Relaxed structures from a DFT study of SiH3 adsorbed on Si-terminated C54-TiSi2(111) precovered with 7.3 Cl per nm²

They can include metastable forms and reference structures, such as a clean host or a free molecule. Learned potentials proposed many of the starting structures, and made any amorphous part.

A slab (Cl10H3Si49Ti24), relaxed in rev-vdW-DF2 with the first 30 atoms held:
86
Lattice="11.8869 0 0 -3.2621 11.4608 0 0 0 22.5" pbc="T T F"
Si 0.07 2.651 6
Si 6.014 2.651 6
Si 2.945 6.471 6
Si 8.889 6.471 6
Si -0.123 10.292 6
Si 5.82 10.292 6
Si 3.042 1.896 6.934
Si 8.986 1.896 6.934
Si -0.026 5.716 6.934
Si 5.917 5.716 6.934
Si 2.849 9.536 6.934
Si 8.792 9.536 6.934
Ti 5.072 0.384 7.256
Ti 11.016 0.384 7.256
Ti 2.004 4.204 7.256
Ti 7.947 4.204 7.256
Ti -1.065 8.024 7.256
Ti 4.879 8.024 7.256
Ti -0.968 3.448 8.19
Ti 4.975 3.448 8.19
Ti 1.907 7.269 8.19
Ti 7.85 7.269 8.19
Ti -1.162 11.089 8.19
Ti 4.782 11.089 8.19
Si 1.062 1.936 8.512
Si 7.005 1.936 8.512
Si 3.937 5.757 8.512
Si 9.88 5.757 8.512
Si 0.868 9.577 8.512
Si 6.812 9.577 8.512
Si 3.965 1.229 9.44
Si 0.935 5.04 9.414
Si 6.891 5.018 9.447
Si -2.144 8.853 9.429
Si 9.919 1.211 9.459
Si 3.806 8.846 9.479
Si 2.91 3.476 9.727
Si 8.912 3.484 9.739
Si -0.145 7.255 9.722
Si 5.8 7.266 9.702
Si 2.687 11.108 9.713
Si 8.673 11.099 9.697
Si -0.028 2.688 10.575
Si 5.959 2.673 10.569
Si 2.882 6.566 10.599
Si -0.265 10.326 10.552
Si 5.672 10.327 10.579
Si 8.881 6.558 10.759
Ti 7.728 8.854 11.041
Ti 2.009 1.143 11.148
Ti 4.888 4.945 11.131
Ti -0.996 5.019 11.075
Ti 1.731 8.809 11.057
Ti 8.009 1.22 11.268
Ti 10.833 0.357 11.878
Ti 7.9 4.207 11.941
Ti 4.78 8.037 11.932
Ti -1.114 8.078 11.931
Ti 4.967 0.346 11.98
Ti 1.811 4.059 12.02
Si 6.782 6.556 11.97
Si 3.952 2.655 12.092
Si -2.274 10.341 12.141
Si 10.077 2.827 12.216
Si 1.018 6.534 12.197
Si 3.66 10.254 12.183
Si 6.165 2.576 13.057
Si 3.358 5.798 13.056
Si -0.1 10.357 13.111
Si 0.39 2.182 13.154
Si 6.376 9.542 13.199
Si -1.523 5.45 13.524
Cl 9.084 0.345 13.595
Cl -1.758 7.55 14.236
Cl 2.807 10.962 14.189
Cl 8.216 5.044 14.256
Cl 3.863 7.436 14.35
Cl 2.789 4.25 14.562
Cl 0.57 1.469 15.127
Cl 7.036 9.222 15.156
Cl -0.242 10.346 15.221
Cl -0.607 4.755 15.262
Si 6.055 2.696 15.444
H 5.814 4.118 15.829
H 4.924 1.842 15.909
H 7.352 2.231 16.018

A slab (Cl10H3Si49Ti24), relaxed in rev-vdW-DF2 with the first 30 atoms held:
86
Lattice="11.8869 0 0 -3.2621 11.4608 0 0 0 22.5" pbc="T T F"
Si 0.07 2.651 6
Si 6.014 2.651 6
Si 2.945 6.471 6
Si 8.889 6.471 6
Si -0.123 10.292 6
Si 5.82 10.292 6
Si 3.042 1.896 6.934
Si 8.986 1.896 6.934
Si -0.026 5.716 6.934
Si 5.917 5.716 6.934
Si 2.849 9.536 6.934
Si 8.792 9.536 6.934
Ti 5.072 0.384 7.256
Ti 11.016 0.384 7.256
Ti 2.004 4.204 7.256
Ti 7.947 4.204 7.256
Ti -1.065 8.024 7.256
Ti 4.879 8.024 7.256
Ti -0.968 3.448 8.19
Ti 4.975 3.448 8.19
Ti 1.907 7.269 8.19
Ti 7.85 7.269 8.19
Ti -1.162 11.089 8.19
Ti 4.782 11.089 8.19
Si 1.062 1.936 8.512
Si 7.005 1.936 8.512
Si 3.937 5.757 8.512
Si 9.88 5.757 8.512
Si 0.868 9.577 8.512
Si 6.812 9.577 8.512
Si 3.98 1.198 9.445
Si 9.947 1.181 9.438
Si 0.927 5.019 9.426
Si 6.858 4.991 9.418
Si -2.112 8.851 9.44
Si 3.82 8.85 9.46
Si 8.834 3.422 9.709
Si 2.933 3.476 9.719
Si -0.156 7.275 9.695
Si 5.812 7.27 9.717
Si 2.738 11.116 9.715
Si 8.677 11.069 9.718
Si -0.035 2.677 10.532
Si 8.776 6.517 10.5
Si -0.244 10.378 10.649
Si 5.93 2.652 10.724
Si 5.77 10.338 10.675
Si 2.92 6.547 10.776
Ti 7.95 1.138 11.029
Ti -1.095 4.939 11.039
Ti 1.961 1.213 11.095
Ti 4.914 4.999 11.067
Ti 1.762 8.844 11.055
Ti 7.778 8.799 11.052
Ti 4.924 0.341 11.909
Ti 10.909 0.323 11.948
Ti 1.814 4.156 11.921
Si 0.817 6.513 11.944
Ti 7.855 4.141 11.994
Ti 4.871 8.012 11.96
Ti -1.141 8.05 11.968
Si 3.754 10.214 12.042
Si 3.955 2.724 12.173
Si 9.934 2.665 12.231
Si 6.882 6.504 12.162
Si -2.171 10.33 12.164
Si 9.19 6.165 12.827
Si 0.343 2.371 13.075
Si 4.007 5.543 13.283
Si 6.613 9.37 13.314
Si 0.51 9.514 13.289
Si 5.678 3.808 13.438
Cl 6.918 0.544 13.458
Cl 3.556 0.14 14.025
Cl 8.864 3.233 14.218
Cl 6.668 11.397 14.167
Cl 2.27 4.796 14.341
Cl -1.609 7.109 14.444
Cl 4.173 7.378 14.364
Cl 7.324 8.498 15.106
Cl 1.277 8.804 15.115
Cl 0.546 2.067 15.169
Si 5.766 3.965 15.794
H 6.622 5.141 16.132
H 6.398 2.707 16.291
H 4.412 4.117 16.4

A slab (Cl10H3Si49Ti24), relaxed in rev-vdW-DF2 with the first 30 atoms held:
86
Lattice="11.8869 0 0 -3.2621 11.4608 0 0 0 22.5" pbc="T T F"
Si 0.07 2.651 6
Si 6.014 2.651 6
Si 2.945 6.471 6
Si 8.889 6.471 6
Si -0.123 10.292 6
Si 5.82 10.292 6
Si 3.042 1.896 6.934
Si 8.986 1.896 6.934
Si -0.026 5.716 6.934
Si 5.917 5.716 6.934
Si 2.849 9.536 6.934
Si 8.792 9.536 6.934
Ti 5.072 0.384 7.256
Ti 11.016 0.384 7.256
Ti 2.004 4.204 7.256
Ti 7.947 4.204 7.256
Ti -1.065 8.024 7.256
Ti 4.879 8.024 7.256
Ti -0.968 3.448 8.19
Ti 4.975 3.448 8.19
Ti 1.907 7.269 8.19
Ti 7.85 7.269 8.19
Ti -1.162 11.089 8.19
Ti 4.782 11.089 8.19
Si 1.062 1.936 8.512
Si 7.005 1.936 8.512
Si 3.937 5.757 8.512
Si 9.88 5.757 8.512
Si 0.868 9.577 8.512
Si 6.812 9.577 8.512
Si 9.944 1.212 9.437
Si 6.853 5.052 9.444
Si -2.164 8.828 9.417
Si 3.777 8.852 9.42
Si 4.013 1.209 9.456
Si 0.918 5 9.453
Si 2.939 3.419 9.735
Si 8.84 3.494 9.699
Si -0.176 7.248 9.71
Si 5.799 7.305 9.713
Si 2.705 11.096 9.694
Si 8.68 11.106 9.715
Si 2.835 6.513 10.549
Si -0.251 10.317 10.484
Si 8.794 6.5 10.609
Si 5.725 10.315 10.581
Si 5.959 2.758 10.669
Si 0.069 2.686 10.758
Ti 7.913 1.134 11.048
Ti 1.777 8.784 11.035
Ti -1.069 4.977 11.077
Ti 4.83 5.02 11.074
Ti 7.76 8.814 11.096
Ti 2.06 1.108 11.206
Si 9.812 2.583 11.882
Ti 1.933 4.182 11.929
Ti 4.678 7.998 11.946
Ti 10.908 0.307 11.958
Ti 5.063 0.415 11.982
Ti 7.854 4.285 11.955
Ti -1.118 7.975 11.984
Si 3.753 10.312 12.027
Si 6.741 6.581 12.124
Si 4.01 2.699 12.164
Si -2.19 10.282 12.156
Si 0.946 6.494 12.265
Si 0.111 10.11 12.821
Si 6.199 9.989 12.987
Si 3.291 6.095 13.069
Si 8.757 6.984 13.185
Si 6.723 1.873 13.309
Cl 9.89 4.089 13.546
Si 1.46 1.594 13.653
H 4.165 7.838 13.744
Cl 6.535 3.926 14.079
Cl 1.113 3.698 14.211
Cl -0.04 7.117 14.234
Cl 11.303 0.935 14.342
Cl 1.517 10.726 14.393
Si 5.135 8.782 14.627
Cl 7.684 1.153 15.043
Cl 3.549 5.735 15.155
Cl 8.552 7.064 15.29
Cl 2.411 1.102 15.447
H 4.119 9.588 15.355
H 5.892 7.866 15.517

A slab (Cl10H3Si49Ti24), relaxed in rev-vdW-DF2 with the first 30 atoms held:
86
Lattice="11.8869 0 0 -3.2621 11.4608 0 0 0 22.5" pbc="T T F"
Si 0.07 2.651 6
Si 6.014 2.651 6
Si 2.945 6.471 6
Si 8.889 6.471 6
Si -0.123 10.292 6
Si 5.82 10.292 6
Si 3.042 1.896 6.934
Si 8.986 1.896 6.934
Si -0.026 5.716 6.934
Si 5.917 5.716 6.934
Si 2.849 9.536 6.934
Si 8.792 9.536 6.934
Ti 5.072 0.384 7.256
Ti 11.016 0.384 7.256
Ti 2.004 4.204 7.256
Ti 7.947 4.204 7.256
Ti -1.065 8.024 7.256
Ti 4.879 8.024 7.256
Ti -0.968 3.448 8.19
Ti 4.975 3.448 8.19
Ti 1.907 7.269 8.19
Ti 7.85 7.269 8.19
Ti -1.162 11.089 8.19
Ti 4.782 11.089 8.19
Si 1.062 1.936 8.512
Si 7.005 1.936 8.512
Si 3.937 5.757 8.512
Si 9.88 5.757 8.512
Si 0.868 9.577 8.512
Si 6.812 9.577 8.512
Si 9.927 1.186 9.441
Si 6.892 5.014 9.417
Si 3.816 8.854 9.438
Si 3.973 1.192 9.46
Si 0.945 5.02 9.457
Si -2.125 8.832 9.451
Si 2.924 3.454 9.729
Si 8.882 3.475 9.719
Si 5.768 7.269 9.669
Si 2.739 11.091 9.715
Si 8.666 11.086 9.714
Si -0.117 7.242 9.754
Si -0.028 2.674 10.531
Si 5.899 2.706 10.534
Si -0.256 10.308 10.607
Si 2.859 6.545 10.656
Si 5.704 10.358 10.664
Si 8.883 6.508 10.781
Ti 7.907 1.212 11.048
Ti 4.874 5.004 10.987
Ti 1.788 8.844 11.036
Ti 7.698 8.807 11.018
Ti 2.013 1.155 11.178
Ti -1.012 4.956 11.208
Ti 4.926 0.331 11.908
Ti 7.75 4.137 11.933
Si 6.738 6.53 11.911
Ti -1.122 8.02 11.95
Ti 4.73 8.05 11.916
Ti 10.89 0.344 11.966
Ti 2.001 4.19 12.021
Si 9.851 2.705 12.122
Si 4.121 2.792 12.15
Si -2.253 10.26 12.077
Si 3.763 10.392 12.146
Si 0.97 6.52 12.187
Si 0.271 2.443 12.89
Si 6.348 2.276 13.071
Si 0.534 9.533 13.238
Si 3.72 5.595 13.306
Si 6.432 9.414 13.276
Cl 3.158 0.322 13.625
Si 10.152 5.36 13.646
Cl 9.753 0 14.138
Cl 3.621 7.643 14.113
Cl 7.982 5.039 14.221
Cl -1.807 7.492 14.283
Cl 1.618 3.278 14.436
Cl 6.572 1.693 15.095
Cl 4.601 4.822 15.058
Cl 6.999 8.503 15.09
Cl -1.063 4.609 15.485
Si 0.994 9.268 15.553
H 1.114 7.815 15.872
H 2.253 9.986 15.914
H -0.154 9.853 16.309

A slab (Cl10H3Si49Ti24), relaxed in rev-vdW-DF2 with the first 30 atoms held:
86
Lattice="11.8869 0 0 -3.2621 11.4608 0 0 0 22.5" pbc="T T F"
Si 0.07 2.651 6
Si 6.014 2.651 6
Si 2.945 6.471 6
Si 8.889 6.471 6
Si -0.123 10.292 6
Si 5.82 10.292 6
Si 3.042 1.896 6.934
Si 8.986 1.896 6.934
Si -0.026 5.716 6.934
Si 5.917 5.716 6.934
Si 2.849 9.536 6.934
Si 8.792 9.536 6.934
Ti 5.072 0.384 7.256
Ti 11.016 0.384 7.256
Ti 2.004 4.204 7.256
Ti 7.947 4.204 7.256
Ti -1.065 8.024 7.256
Ti 4.879 8.024 7.256
Ti -0.968 3.448 8.19
Ti 4.975 3.448 8.19
Ti 1.907 7.269 8.19
Ti 7.85 7.269 8.19
Ti -1.162 11.089 8.19
Ti 4.782 11.089 8.19
Si 1.062 1.936 8.512
Si 7.005 1.936 8.512
Si 3.937 5.757 8.512
Si 9.88 5.757 8.512
Si 0.868 9.577 8.512
Si 6.812 9.577 8.512
Si 3.987 1.194 9.448
Si 9.9 1.204 9.417
Si 0.939 5.041 9.431
Si 3.794 8.871 9.428
Si 6.856 5.011 9.476
Si -2.12 8.833 9.456
Si 2.899 3.462 9.674
Si 8.872 3.478 9.73
Si -0.122 7.283 9.731
Si 5.754 7.275 9.697
Si 2.736 11.108 9.728
Si 8.62 11.087 9.683
Si -0.085 2.702 10.473
Si 5.906 2.657 10.586
Si 2.849 6.516 10.569
Si -0.188 10.324 10.641
Si 5.69 10.321 10.584
Si 8.876 6.532 10.658
Ti 1.918 1.149 11.005
Ti 7.744 8.837 11.016
Ti -0.994 4.996 11.12
Ti 1.846 8.819 11.098
Ti 7.979 1.177 11.179
Ti 4.878 4.972 11.19
Ti 4.875 0.342 11.94
Ti 10.981 0.391 11.948
Ti 7.767 4.148 11.938
Ti 1.933 4.232 11.914
Si 3.87 2.65 11.967
Ti -1.19 7.952 11.984
Ti 4.796 8.046 11.961
Si 6.866 6.571 12.058
Si -2.195 10.284 12.146
Si 9.846 2.717 12.223
Si 0.933 6.536 12.233
Si 3.665 10.339 12.222
Si 0.253 2.541 12.818
Si 3.199 6.29 13.11
Si 5.854 10.418 13.079
Si 6.461 1.871 13.22
Si 9.489 5.442 13.328
Si 0.459 9.392 13.312
Cl 5.937 4.123 13.604
Cl 3.572 0.046 14.022
Cl 6.183 7.381 14.059
Cl 9.509 7.536 14.114
Cl -3.013 11.011 14.168
Cl 1.473 3.385 14.412
Cl 1.213 8.705 15.145
Cl 6.957 1.569 15.232
Cl 10.158 4.616 15.153
Cl 3.386 5.982 15.196
Si 5.956 10.43 15.489
H 9.593 0.334 15.953
H 6.953 9.443 15.986
H 4.589 10.047 15.954

A slab (Cl10Si48Ti24), relaxed in rev-vdW-DF2 with the first 30 atoms held:
82
Lattice="11.8869 0 0 -3.2621 11.4608 0 0 0 22.5" pbc="T T F"
Si 0.07 2.651 6
Si 6.014 2.651 6
Si 2.945 6.471 6
Si 8.889 6.471 6
Si -0.123 10.292 6
Si 5.82 10.292 6
Si 3.042 1.896 6.934
Si 8.986 1.896 6.934
Si -0.026 5.716 6.934
Si 5.917 5.716 6.934
Si 2.849 9.536 6.934
Si 8.792 9.536 6.934
Ti 5.072 0.384 7.256
Ti 11.016 0.384 7.256
Ti 2.004 4.204 7.256
Ti 7.947 4.204 7.256
Ti -1.065 8.024 7.256
Ti 4.879 8.024 7.256
Ti -0.968 3.448 8.19
Ti 4.975 3.448 8.19
Ti 1.907 7.269 8.19
Ti 7.85 7.269 8.19
Ti -1.162 11.089 8.19
Ti 4.782 11.089 8.19
Si 1.062 1.936 8.512
Si 7.005 1.936 8.512
Si 3.937 5.757 8.512
Si 9.88 5.757 8.512
Si 0.868 9.577 8.512
Si 6.812 9.577 8.512
Si 3.98 1.199 9.44
Si 9.948 1.178 9.44
Si 0.926 5.017 9.429
Si 6.867 4.994 9.408
Si -2.11 8.848 9.439
Si 3.812 8.848 9.454
Si 8.838 3.423 9.716
Si 2.923 3.463 9.714
Si -0.156 7.273 9.695
Si 5.803 7.274 9.701
Si 2.738 11.121 9.72
Si 8.678 11.065 9.716
Si -0.037 2.677 10.532
Si 8.786 6.521 10.498
Si 5.77 10.33 10.676
Si -0.236 10.382 10.65
Si 5.974 2.683 10.784
Si 2.896 6.546 10.763
Ti 7.956 1.129 11.037
Ti -1.1 4.936 11.039
Ti 4.886 5.013 10.988
Ti 1.757 8.839 11.046
Ti 1.959 1.207 11.07
Ti 7.778 8.789 11.053
Ti 10.909 0.306 11.949
Ti 4.934 0.354 11.915
Ti 1.812 4.163 11.928
Ti 7.88 4.149 12.014
Si 0.809 6.51 11.952
Ti 4.846 7.973 11.967
Ti -1.133 8.056 11.967
Si 3.749 10.194 12.038
Si 3.907 2.722 12.112
Si 6.865 6.471 12.127
Si 9.949 2.652 12.249
Si -2.162 10.336 12.16
Si 9.183 6.19 12.827
Si 0.371 2.332 13.069
Si 4.127 5.417 13.334
Si 6.617 9.343 13.307
Si 0.527 9.512 13.288
Si 5.712 3.69 13.37
Cl 6.933 0.5 13.466
Cl 3.587 0.13 14.036
Cl 8.943 3.227 14.227
Cl 6.671 11.372 14.161
Cl 2.296 4.776 14.323
Cl -1.598 7.121 14.439
Cl 4.222 7.317 14.352
Cl 7.334 8.478 15.098
Cl 1.323 8.784 15.093
Cl 0.586 2.008 15.155
